Relaxed point defects in Be4WN4 (R3m)

Each is one defect in a periodic cell, named by the atoms that it adds and removes. Nearby atoms may have rearranged, and its site needn't be the most stable one. Unless it was free, the lattice is the bulk crystal's, which may come from another functional.

W in place of one N atom (Be48N47W13, charge +2, atomic moments summing to 0.9 μB), loosely relaxed in r2SCAN:
108
Lattice="-8.5371 4.9289 0 0 9.8578 0 -1.4228 -0.8215 -9.8781" pbc="T T T"
N -4.284 4.118 -9.866
N -1.426 4.107 -9.868
N -7.117 9.024 -9.864
N -5.697 11.504 -9.869
N -2.866 1.661 -9.844
N -8.533 11.482 -9.844
W -2.847 4.935 -8.655
W -5.686 9.862 -8.655
W -4.279 2.479 -8.621
W -1.436 2.462 -8.636
W -8.597 4.899 -8.621
W -5.684 4.917 -8.591
W -7.123 7.408 -8.591
W -4.276 7.39 -8.635
W -1.423 7.379 -8.586
W -8.536 9.852 -8.622
W -2.864 9.871 -8.585
W -7.122 12.323 -8.635
N -2.851 1.686 -7.193
N -7.125 4.092 -7.197
N -4.271 4.116 -7.22
N -1.439 4.11 -7.231
N -8.559 6.577 -7.198
N -5.712 6.564 -7.203
N -2.895 6.554 -7.206
N -7.111 9.036 -7.221
N -4.313 9.007 -7.206
N -1.445 9.027 -7.197
N -8.505 11.482 -7.193
N -5.701 11.491 -7.23
Be -1.455 0.811 -6.416
Be -5.727 3.264 -6.431
Be -2.881 3.268 -6.427
Be -7.171 5.722 -6.421
Be -4.282 5.741 -6.415
Be -1.445 5.741 -6.442
Be -8.577 8.201 -6.431
Be -5.71 8.214 -6.415
Be -2.872 8.204 -6.437
Be -7.151 10.663 -6.427
Be -4.291 10.67 -6.442
Be -8.566 13.128 -6.416
N -1.457 0.815 -4.8
N -5.735 3.253 -4.807
N -2.896 3.272 -4.804
N -7.166 5.725 -4.762
N -4.328 5.731 -4.78
N -1.47 5.732 -4.821
N -8.591 8.2 -4.807
N -5.741 8.179 -4.78
N -2.894 8.191 -4.83
N -7.155 10.648 -4.804
N -4.312 10.654 -4.821
N -8.563 13.123 -4.8
Be -2.886 1.625 -4.665
Be -7.149 4.086 -4.718
Be -1.482 4.092 -4.715
Be -5.752 6.541 -4.724
Be -2.897 6.549 -4.69
Be -8.576 6.558 -4.719
Be -4.317 9.009 -4.69
Be -8.576 11.481 -4.665
Be -5.738 11.463 -4.715
Be -4.319 4.087 -4.647
Be -7.16 9.009 -4.647
Be -1.456 9.021 -4.606
Be -1.474 5.698 -3.153
Be -2.892 8.192 -3.189
Be -4.343 10.667 -3.153
Be -1.434 0.826 -3.121
Be -5.74 3.186 -3.142
Be -2.898 3.26 -3.127
Be -4.331 5.722 -3.093
Be -8.652 8.229 -3.142
Be -5.75 8.181 -3.093
Be -7.166 10.653 -3.127
Be -8.543 13.138 -3.121
Be -7.26 5.67 -3.006
N -1.527 8.98 -2.593
N -2.911 1.621 -2.45
N -8.593 11.461 -2.45
N -7.161 4.034 -2.35
N -4.327 4.061 -2.443
N -1.492 4.096 -2.429
N -2.89 6.549 -2.441
N -8.627 6.574 -2.35
N -7.187 9.015 -2.443
N -4.314 9.016 -2.441
N -5.739 11.452 -2.428
N -5.74 6.548 -2.307
Be -1.47 7.274 -1.703
Be -4.135 7.474 -1.665
Be -2.976 9.882 -1.703
Be -4.298 2.423 -1.62
Be -1.49 2.459 -1.599
Be -5.736 4.678 -1.649
Be -2.88 4.89 -1.616
Be -7.357 7.486 -1.649
Be -8.591 9.859 -1.62
Be -5.746 9.854 -1.615
Be -7.155 12.273 -1.599
W -0.504 9.572 -0.818
Be -5.731 6.554 -0.638
N -1.386 7.526 -0.06
N -2.716 9.829 -0.06
N -5.705 4.962 -0.018
N -7.096 7.372 -0.018
N -4.322 7.366 -0.024

W in place of one N atom (Be48N47W13, charge +4, atomic moments summing to 0.9 μB), loosely relaxed in r2SCAN:
108
Lattice="-8.5371 4.9289 0 0 9.8578 0 -1.4228 -0.8215 -9.8781" pbc="T T T"
N -8.531 6.569 -9.865
N -5.682 6.569 -9.868
N -9.957 9.028 -9.877
N -8.538 11.503 -9.87
N -5.691 11.496 -9.866
N -2.843 1.645 -9.842
N -4.264 9.009 -9.838
N -1.426 9.013 -9.845
W -2.843 4.935 -8.659
W -4.271 2.471 -8.626
W -1.421 2.469 -8.622
W -8.513 4.937 -8.62
W -5.685 4.923 -8.647
W -7.106 7.388 -8.636
W -4.279 7.375 -8.603
W -1.409 7.378 -8.611
W -8.536 9.859 -8.647
W -5.712 9.865 -8.62
W -2.846 9.878 -8.557
W -7.113 12.319 -8.633
N -2.852 1.651 -7.204
N -7.113 4.099 -7.228
N -4.262 4.117 -7.238
N -1.422 4.118 -7.236
N -8.527 6.57 -7.218
N -5.69 6.559 -7.229
N -2.84 6.572 -7.225
N -7.114 9.037 -7.234
N -4.273 9.027 -7.194
N -1.413 9.024 -7.204
N -8.534 11.499 -7.226
N -5.694 11.496 -7.227
Be -1.401 0.792 -6.484
Be -2.853 3.33 -6.464
Be -7.06 5.72 -6.459
Be -8.526 8.246 -6.464
Be -5.691 3.274 -6.444
Be -4.244 5.74 -6.436
Be -1.424 5.753 -6.438
Be -5.701 8.199 -6.435
Be -2.819 8.201 -6.39
Be -7.143 10.686 -6.431
Be -4.331 10.655 -6.444
Be -8.554 13.14 -6.398
N -1.419 0.85 -4.891
Be -2.867 1.642 -4.911
Be -8.509 6.57 -4.891
N -5.69 3.273 -4.823
N -2.848 3.275 -4.832
Be -1.421 4.092 -4.759
N -7.106 5.736 -4.839
N -4.257 5.741 -4.819
N -1.422 5.733 -4.822
N -8.532 8.202 -4.832
N -5.692 8.2 -4.818
N -2.838 8.22 -4.76
N -7.124 10.672 -4.816
N -4.273 10.667 -4.831
N -8.54 13.15 -4.764
Be -7.11 4.09 -4.716
Be -4.273 4.098 -4.711
Be -5.678 6.56 -4.705
Be -7.108 9.029 -4.704
Be -4.27 9.019 -4.734
Be -5.702 11.49 -4.688
Be -2.833 6.572 -4.641
Be -1.421 9.064 -4.607
Be -8.549 11.503 -4.644
Be -1.426 1.025 -3.324
Be -2.83 3.302 -3.167
Be -7.098 5.715 -3.197
Be -4.24 5.745 -3.164
Be -1.423 5.688 -3.171
Be -8.553 8.231 -3.163
Be -4.273 10.639 -3.191
Be -7.146 10.675 -3.162
Be -5.674 3.257 -3.147
Be -5.703 8.181 -3.148
Be -2.882 8.212 -3.072
Be -8.503 13.143 -3.073
N -2.844 6.529 -2.457
N -8.541 11.461 -2.454
N -7.02 4.084 -2.421
N -4.222 4.052 -2.446
N -1.423 4.054 -2.442
N -5.693 6.534 -2.444
N -7.162 8.987 -2.448
N -4.362 9.008 -2.413
N -5.693 11.464 -2.448
N -2.819 1.485 -2.305
N -8.563 6.42 -2.309
Be -5.504 4.892 -1.655
Be -1.425 7.18 -1.655
Be -5.882 9.821 -1.659
Be -4.299 2.497 -1.611
Be -1.422 2.547 -1.569
Be -2.836 4.898 -1.624
Be -7.084 7.429 -1.611
Be -4.296 7.35 -1.615
Be -8.548 9.831 -1.622
Be -7.084 12.283 -1.617
W -1.429 9.765 -1.432
Be -7.611 5.121 -1.278
Be -3.786 10.033 -1.259
N -5.702 4.922 -0.02
N -2.84 4.922 -0.001
N -1.422 7.475 -0.047
N -5.671 9.851 -0.024

W in place of one N atom (Be48N47W13, charge -2, atomic moments summing to 0.9 μB), loosely relaxed in r2SCAN:
108
Lattice="-8.5371 4.9289 0 0 9.8578 0 -1.4228 -0.8215 -9.8781" pbc="T T T"
N -4.313 4.1 -9.862
N -7.147 9.009 -9.862
N -2.912 1.683 -9.829
N -1.443 4.078 -9.841
N -5.713 6.564 -9.843
N -8.539 11.43 -9.83
N -5.731 11.504 -9.841
W -8.852 4.749 -9.022
W -1.442 2.436 -8.589
W -4.319 2.489 -8.588
W -5.741 4.938 -8.594
W -2.884 4.895 -8.622
W -7.134 7.352 -8.594
W -4.313 7.37 -8.599
W -8.545 9.811 -8.589
W -5.742 9.846 -8.621
W -7.154 12.327 -8.59
W -1.43 7.233 -8.528
W -2.993 9.937 -8.528
N -4.278 4.108 -7.176
N -1.448 4.101 -7.165
N -2.896 6.525 -7.151
N -5.695 6.574 -7.165
N -7.123 9.034 -7.177
N -4.338 9.022 -7.151
N -1.447 9.027 -7.186
N -5.713 11.488 -7.165
N -2.871 1.727 -7.096
N -7.08 4.061 -7.104
N -8.564 6.631 -7.104
N -8.48 11.443 -7.096
Be -7.288 5.654 -6.517
Be -4.257 5.692 -6.456
Be -2.831 8.228 -6.457
Be -5.74 8.261 -6.455
Be -1.333 0.789 -6.442
Be -5.751 3.302 -6.409
Be -2.842 3.281 -6.406
Be -1.38 5.701 -6.425
Be -8.556 8.161 -6.409
Be -7.121 10.691 -6.405
Be -4.294 10.745 -6.425
Be -8.524 13.244 -6.442
Be -5.688 6.578 -4.979
N -7.1 5.763 -4.869
N -1.411 0.82 -4.773
N -5.67 3.278 -4.78
N -2.838 3.291 -4.767
N -4.273 5.745 -4.821
N -1.422 5.753 -4.793
Be -2.85 6.567 -4.778
N -8.537 8.244 -4.779
N -5.702 8.22 -4.82
N -2.867 8.206 -4.825
Be -4.279 9.042 -4.772
N -7.11 10.69 -4.766
N -4.269 10.686 -4.793
N -8.536 13.161 -4.773
Be -2.824 1.639 -4.712
Be -4.261 4.102 -4.663
Be -1.421 4.107 -4.67
Be -7.119 9.052 -4.663
Be -8.533 11.528 -4.708
Be -5.694 11.509 -4.67
Be -7.098 4.113 -4.631
Be -8.528 6.589 -4.631
Be -1.437 9.032 -4.636
Be -6.934 5.858 -3.277
Be -4.264 5.791 -3.151
Be -5.658 8.204 -3.151
Be -1.38 0.782 -3.076
Be -5.665 3.293 -3.116
Be -2.845 3.273 -3.103
Be -1.432 5.724 -3.135
Be -8.522 8.24 -3.116
Be -2.903 8.185 -3.146
Be -7.128 10.692 -3.102
Be -4.298 10.692 -3.135
Be -8.553 13.207 -3.076
N -7.022 4.159 -2.526
N -8.45 6.632 -2.526
N -1.542 8.971 -2.524
N -2.85 1.64 -2.404
N -4.244 4.105 -2.437
N -1.419 4.106 -2.414
N -2.863 6.544 -2.43
N -5.65 6.6 -2.411
N -4.305 9.042 -2.432
N -7.108 9.065 -2.436
N -8.545 11.505 -2.405
N -5.694 11.51 -2.414
Be -1.483 7.266 -1.68
Be -2.989 9.874 -1.68
Be -4.276 2.459 -1.579
Be -1.445 2.489 -1.575
Be -5.571 4.907 -1.614
Be -2.867 4.917 -1.603
Be -7.82 5.347 -1.621
Be -4.295 7.381 -1.583
Be -7.077 7.515 -1.614
Be -8.55 9.86 -1.579
Be -5.715 9.851 -1.603
Be -7.107 12.297 -1.576
W -0.803 9.395 -0.419
N -5.704 4.911 -0.015
N -7.141 7.397 -0.015
N -1.48 7.351 -0.017
N -2.914 9.834 -0.017

W in place of one N atom (Be48N47W13, charge -4, atomic moments summing to 1 μB), loosely relaxed in r2SCAN:
108
Lattice="-8.5371 4.9289 0 0 9.8578 0 -1.4228 -0.8215 -9.8781" pbc="T T T"
N -4.322 4.108 -9.852
N -7.142 8.997 -9.852
N -2.923 1.722 -9.839
N -1.434 4.06 -9.835
N -5.65 6.6 -9.818
N -8.512 11.401 -9.839
N -5.742 11.523 -9.835
W -8.917 4.714 -9.067
W -4.127 7.478 -8.731
W -1.431 2.425 -8.584
W -4.322 2.508 -8.582
W -2.882 4.886 -8.608
W -5.73 4.958 -8.568
W -7.114 7.351 -8.569
W -8.529 9.796 -8.582
W -5.746 9.859 -8.609
W -7.156 12.339 -8.583
W -1.409 7.156 -8.518
W -3.049 9.997 -8.517
N -1.438 4.08 -7.151
N -7.126 9.029 -7.15
N -1.445 9.028 -7.181
N -5.726 11.507 -7.151
N -2.871 1.744 -7.072
N -7.089 4.057 -7.084
N -4.285 4.106 -7.15
N -2.854 6.497 -7.052
N -8.572 6.625 -7.083
N -4.34 9.071 -7.057
N -8.466 11.434 -7.073
N -5.796 6.516 -7.005
Be -1.325 0.769 -6.456
Be -7.246 5.678 -6.505
Be -4.296 5.746 -6.496
Be -5.71 8.2 -6.496
Be -2.824 8.233 -6.487
Be -8.537 13.26 -6.455
Be -5.759 3.3 -6.41
Be -2.843 3.298 -6.41
Be -1.4 5.693 -6.425
Be -8.562 8.156 -6.41
Be -7.107 10.682 -6.409
Be -4.311 10.731 -6.426
Be -5.727 6.555 -5.082
Be -2.856 6.559 -4.924
Be -4.288 9.039 -4.912
N -1.423 0.82 -4.775
N -5.677 3.281 -4.769
N -2.844 3.299 -4.765
N -7.134 5.743 -4.824
N -4.287 5.747 -4.823
N -1.419 5.743 -4.787
N -8.537 8.236 -4.769
N -5.707 8.206 -4.822
N -2.867 8.206 -4.835
N -7.106 10.68 -4.764
N -4.276 10.693 -4.788
N -8.542 13.151 -4.774
Be -2.833 1.645 -4.75
Be -7.113 4.108 -4.657
Be -4.269 4.116 -4.71
Be -1.42 4.103 -4.653
Be -8.539 6.579 -4.656
Be -7.111 9.038 -4.709
Be -8.533 11.517 -4.739
Be -5.697 11.512 -4.654
Be -1.443 9.029 -4.635
Be -6.933 5.859 -3.259
Be -4.258 5.816 -3.167
Be -5.634 8.197 -3.166
Be -2.911 8.179 -3.158
Be -1.384 0.791 -3.085
Be -5.665 3.308 -3.106
Be -2.861 3.276 -3.103
Be -1.448 5.726 -3.145
Be -8.508 8.232 -3.106
Be -7.133 10.677 -3.102
Be -4.304 10.679 -3.145
Be -8.547 13.201 -3.085
N -7.032 4.151 -2.494
N -8.462 6.627 -2.494
N -1.523 8.982 -2.539
N -2.852 1.653 -2.417
N -4.249 4.108 -2.418
N -1.422 4.11 -2.421
N -2.859 6.547 -2.413
N -5.645 6.603 -2.386
N -4.3 9.043 -2.415
N -7.107 9.059 -2.417
N -8.535 11.496 -2.419
N -5.692 11.507 -2.421
Be -1.454 7.241 -1.693
Be -2.996 9.912 -1.694
Be -4.277 2.462 -1.572
Be -1.445 2.492 -1.575
Be -5.558 4.928 -1.593
Be -2.875 4.932 -1.592
Be -7.825 5.345 -1.594
Be -4.277 7.391 -1.55
Be -7.052 7.515 -1.593
Be -5.705 9.837 -1.592
Be -8.547 9.858 -1.572
Be -7.105 12.297 -1.575
W -0.879 9.353 -0.39
N -1.413 7.269 -0.067
N -2.953 9.933 -0.068
N -5.711 4.932 -0.001
N -7.125 7.38 -0.001

W in place of one Be atom (Be47N48W13, charge +2, atomic moments summing to 1.7 μB), loosely relaxed in r2SCAN:
108
Lattice="-8.5371 4.9289 0 0 9.8578 0 -1.4228 -0.8215 -9.8781" pbc="T T T"
N -5.68 1.642 -9.865
N -2.84 1.648 -9.861
N -7.119 4.105 -9.858
N -4.268 4.11 -9.863
N -8.541 6.568 -9.858
N -5.7 6.567 -9.87
N -9.955 9.048 -9.866
N -7.113 9.035 -9.863
N -1.424 9.037 -9.859
N -8.529 11.503 -9.861
W -4.276 7.39 -8.65
W -4.265 2.469 -8.628
W -1.422 2.478 -8.637
W -8.539 4.927 -8.61
W -5.692 4.923 -8.633
W -2.849 4.931 -8.638
W -7.118 7.394 -8.632
W -1.422 7.394 -8.625
W -8.532 9.858 -8.629
W -5.688 9.851 -8.639
W -2.846 9.856 -8.623
W -7.102 12.317 -8.635
N -2.854 1.662 -7.218
N -7.094 4.102 -7.213
N -4.269 4.11 -7.217
N -1.425 4.119 -7.209
N -8.532 6.592 -7.213
N -5.698 6.567 -7.213
N -2.861 6.557 -7.227
N -7.112 9.035 -7.218
N -4.289 9.031 -7.226
N -8.524 11.483 -7.218
N -5.682 11.493 -7.209
N -1.428 9.033 -7.115
Be -1.429 1.048 -6.491
Be -3.046 8.099 -6.497
Be -8.344 13.025 -6.491
Be -5.659 3.273 -6.439
Be -2.856 3.319 -6.437
Be -7.124 5.744 -6.443
Be -4.293 5.73 -6.441
Be -1.425 5.762 -6.441
Be -8.532 8.249 -6.439
Be -5.722 8.203 -6.441
Be -7.09 10.653 -6.438
Be -4.259 10.671 -6.441
W -1.425 9.036 -4.866
N -1.424 1.095 -4.819
N -5.643 3.264 -4.798
N -2.854 3.339 -4.798
N -7.136 5.738 -4.8
N -4.313 5.718 -4.8
N -1.424 5.773 -4.799
N -3.084 8.077 -4.824
N -5.741 8.192 -4.8
N -8.532 8.268 -4.799
N -7.072 10.645 -4.798
N -4.249 10.667 -4.799
N -8.301 13.006 -4.819
Be -4.27 4.107 -4.673
Be -1.424 4.125 -4.689
Be -5.707 6.563 -4.685
Be -7.115 9.035 -4.673
Be -5.677 11.491 -4.689
Be -2.915 1.74 -4.586
Be -6.997 4.117 -4.611
Be -2.897 6.463 -4.587
Be -8.47 6.669 -4.612
Be -4.389 9.046 -4.587
Be -8.487 11.391 -4.587
Be -1.418 0.93 -3.061
Be -5.65 3.262 -3.102
Be -2.846 3.339 -3.103
Be -4.318 5.72 -3.104
Be -1.424 5.721 -3.104
Be -7.097 5.76 -3.104
Be -5.742 8.187 -3.104
Be -2.942 8.159 -3.064
Be -8.537 8.262 -3.102
Be -7.069 10.652 -3.103
Be -4.294 10.692 -3.104
Be -8.441 13.093 -3.061
N -1.425 9.034 -2.623
N -2.854 1.658 -2.456
N -2.857 6.556 -2.456
N -4.288 9.034 -2.456
N -8.528 11.486 -2.456
N -7.099 4.107 -2.44
N -4.271 4.107 -2.415
N -1.423 4.117 -2.421
N -8.53 6.585 -2.44
N -5.704 6.565 -2.425
N -7.116 9.035 -2.415
N -5.684 11.495 -2.421
Be -4.258 2.476 -1.598
Be -1.422 2.523 -1.588
Be -5.691 4.914 -1.592
Be -2.864 4.931 -1.596
Be -8.465 4.97 -1.601
Be -1.419 7.322 -1.623
Be -7.127 7.401 -1.592
Be -4.326 7.36 -1.596
Be -5.698 9.841 -1.596
Be -8.521 9.861 -1.599
Be -2.905 9.896 -1.624
Be -7.063 12.293 -1.589
N -1.42 7.403 -0.01
N -2.834 9.855 -0.011

W in place of one Be atom (Be47N48W13, charge +3, atomic moments summing to 0.9 μB), loosely relaxed in r2SCAN:
108
Lattice="-8.5371 4.9289 0 0 9.8578 0 -1.4228 -0.8215 -9.8781" pbc="T T T"
N -5.681 1.641 -9.864
N -2.843 1.642 -9.86
N -7.124 4.111 -9.854
N -4.269 4.11 -9.864
N -8.538 6.562 -9.853
N -5.705 6.563 -9.869
N -9.956 9.045 -9.864
N -7.114 9.034 -9.864
N -8.535 11.504 -9.86
N -1.427 9.033 -9.848
W -4.282 7.387 -8.662
W -4.268 2.469 -8.629
W -1.424 2.472 -8.636
W -8.542 4.926 -8.603
W -5.689 4.924 -8.628
W -2.85 4.932 -8.636
W -7.115 7.396 -8.628
W -1.419 7.388 -8.619
W -8.533 9.859 -8.629
W -5.692 9.851 -8.637
W -2.847 9.862 -8.619
W -7.106 12.317 -8.636
N -2.854 1.66 -7.215
N -7.096 4.103 -7.212
N -4.268 4.109 -7.218
N -1.425 4.117 -7.21
N -8.532 6.589 -7.212
N -5.694 6.57 -7.214
N -2.861 6.558 -7.229
N -7.112 9.036 -7.218
N -4.288 9.03 -7.229
N -8.526 11.485 -7.215
N -5.683 11.494 -7.21
N -1.438 9.027 -7.046
Be -3.019 8.114 -6.574
Be -1.431 1.029 -6.506
Be -8.36 13.033 -6.506
Be -5.661 3.276 -6.442
Be -2.856 3.315 -6.44
Be -4.287 5.729 -6.443
Be -7.112 5.752 -6.448
Be -1.422 5.754 -6.444
Be -8.53 8.245 -6.442
Be -5.719 8.208 -6.443
Be -7.094 10.655 -6.441
Be -4.265 10.678 -6.444
N -1.41 1.047 -4.822
N -5.653 3.267 -4.801
N -2.85 3.33 -4.801
N -7.124 5.745 -4.805
N -4.306 5.721 -4.801
N -1.42 5.773 -4.803
N -3.071 8.085 -4.838
N -5.736 8.197 -4.801
N -8.534 8.257 -4.801
W -1.481 9.002 -4.816
N -7.078 10.653 -4.801
N -4.247 10.67 -4.803
N -8.335 13.042 -4.822
Be -4.27 4.104 -4.683
Be -1.423 4.119 -4.705
Be -5.698 6.568 -4.704
Be -7.118 9.037 -4.683
Be -5.681 11.495 -4.705
Be -2.908 1.733 -4.588
Be -7 4.13 -4.627
Be -2.889 6.446 -4.57
Be -8.461 6.659 -4.628
Be -4.399 9.062 -4.57
Be -8.49 11.401 -4.589
Be -5.654 3.266 -3.107
Be -2.845 3.337 -3.107
Be -4.323 5.714 -3.107
Be -1.414 5.702 -3.112
Be -7.081 5.77 -3.115
Be -5.75 8.186 -3.107
Be -8.536 8.257 -3.107
Be -7.07 10.654 -3.107
Be -4.306 10.71 -3.112
Be -1.411 0.928 -3.038
Be -2.942 8.159 -2.983
Be -8.439 13.101 -3.037
N -1.435 9.029 -2.709
N -2.852 1.656 -2.46
N -2.852 6.555 -2.465
N -4.286 9.039 -2.465
N -8.528 11.489 -2.46
N -7.101 4.115 -2.431
N -4.271 4.107 -2.414
N -1.422 4.113 -2.418
N -8.524 6.58 -2.431
N -5.701 6.566 -2.42
N -7.116 9.034 -2.414
N -5.686 11.499 -2.418
Be -4.267 2.489 -1.597
Be -1.419 2.533 -1.584
Be -5.682 4.914 -1.587
Be -2.865 4.917 -1.596
Be -8.374 5.023 -1.565
Be -1.402 7.25 -1.607
Be -4.354 7.344 -1.588
Be -7.123 7.408 -1.587
Be -8.515 9.846 -1.597
Be -5.711 9.847 -1.596
Be -2.96 9.948 -1.607
Be -7.052 12.291 -1.584
N -1.413 7.404 -0.011
N -2.831 9.861 -0.011

W in place of one Be atom (Be47N48W13, charge +1, atomic moments summing to 0.9 μB), loosely relaxed in r2SCAN:
108
Lattice="-8.5371 4.9289 0 0 9.8578 0 -1.4228 -0.8215 -9.8781" pbc="T T T"
N -2.845 1.655 -9.864
N -7.124 4.104 -9.853
N -4.274 4.109 -9.865
N -1.422 4.115 -9.866
N -8.543 6.565 -9.853
N -5.708 6.563 -9.873
N -7.116 9.031 -9.865
N -1.428 9.033 -9.866
N -8.527 11.495 -9.864
N -5.685 11.498 -9.865
W -4.278 7.39 -8.66
W -4.27 2.469 -8.627
W -1.425 2.473 -8.637
W -8.552 4.918 -8.602
W -5.699 4.922 -8.631
W -2.853 4.928 -8.636
W -7.121 7.391 -8.628
W -1.423 7.389 -8.637
W -5.692 9.848 -8.637
W -8.536 9.854 -8.628
W -2.85 9.859 -8.637
W -7.11 12.317 -8.635
N -2.857 1.658 -7.213
N -7.103 4.099 -7.204
N -4.272 4.109 -7.214
N -1.428 4.116 -7.206
N -8.539 6.585 -7.205
N -5.698 6.568 -7.212
N -2.86 6.554 -7.228
N -7.115 9.033 -7.214
N -4.291 9.033 -7.227
N -1.457 9.017 -7.168
N -8.53 11.483 -7.213
N -5.687 11.492 -7.206
Be -3.028 8.11 -6.506
Be -1.451 1.025 -6.432
Be -5.665 3.269 -6.438
Be -2.853 3.315 -6.435
Be -7.132 5.74 -6.445
Be -4.29 5.734 -6.441
Be -1.425 5.777 -6.436
Be -8.538 8.246 -6.438
Be -5.716 8.204 -6.441
Be -7.092 10.659 -6.435
Be -4.246 10.665 -6.436
Be -8.374 13.018 -6.43
W -1.448 9.022 -4.936
N -1.406 1.124 -4.797
N -5.631 3.264 -4.797
N -2.85 3.347 -4.795
N -7.13 5.741 -4.8
N -4.312 5.717 -4.799
N -1.417 5.78 -4.795
N -3.098 8.068 -4.83
N -5.741 8.193 -4.799
N -8.526 8.278 -4.797
N -7.063 10.645 -4.795
N -4.24 10.669 -4.795
N -8.266 13.006 -4.796
Be -4.265 4.109 -4.672
Be -1.419 4.133 -4.679
Be -5.705 6.564 -4.68
Be -7.111 9.039 -4.672
Be -5.668 11.491 -4.679
Be -2.898 1.743 -4.58
Be -6.99 4.116 -4.642
Be -2.895 6.466 -4.583
Be -8.467 6.675 -4.643
Be -4.384 9.046 -4.582
Be -8.476 11.405 -4.581
Be -1.409 0.923 -3.102
Be -5.656 3.269 -3.101
Be -2.843 3.338 -3.1
Be -4.317 5.721 -3.102
Be -1.419 5.734 -3.1
Be -7.107 5.755 -3.1
Be -5.741 8.187 -3.102
Be -2.925 8.168 -3.08
Be -8.534 8.254 -3.101
Be -7.068 10.655 -3.1
Be -4.28 10.69 -3.1
Be -8.442 13.104 -3.103
N -1.426 9.034 -2.578
N -2.851 1.661 -2.454
N -2.859 6.557 -2.461
N -4.288 9.032 -2.461
N -8.524 11.487 -2.453
N -7.095 4.109 -2.423
N -4.269 4.108 -2.413
N -1.421 4.119 -2.423
N -8.526 6.588 -2.423
N -5.703 6.565 -2.426
N -7.114 9.035 -2.413
N -5.681 11.496 -2.423
Be -4.257 2.474 -1.599
Be -1.417 2.506 -1.594
Be -5.701 4.914 -1.588
Be -2.86 4.936 -1.598
Be -8.497 4.952 -1.61
Be -7.132 7.392 -1.588
Be -4.316 7.366 -1.603
Be -1.409 7.366 -1.633
Be -5.693 9.841 -1.599
Be -8.523 9.862 -1.6
Be -2.862 9.882 -1.634
Be -7.076 12.306 -1.594
N -1.432 7.394 -0.016
N -2.848 9.85 -0.017
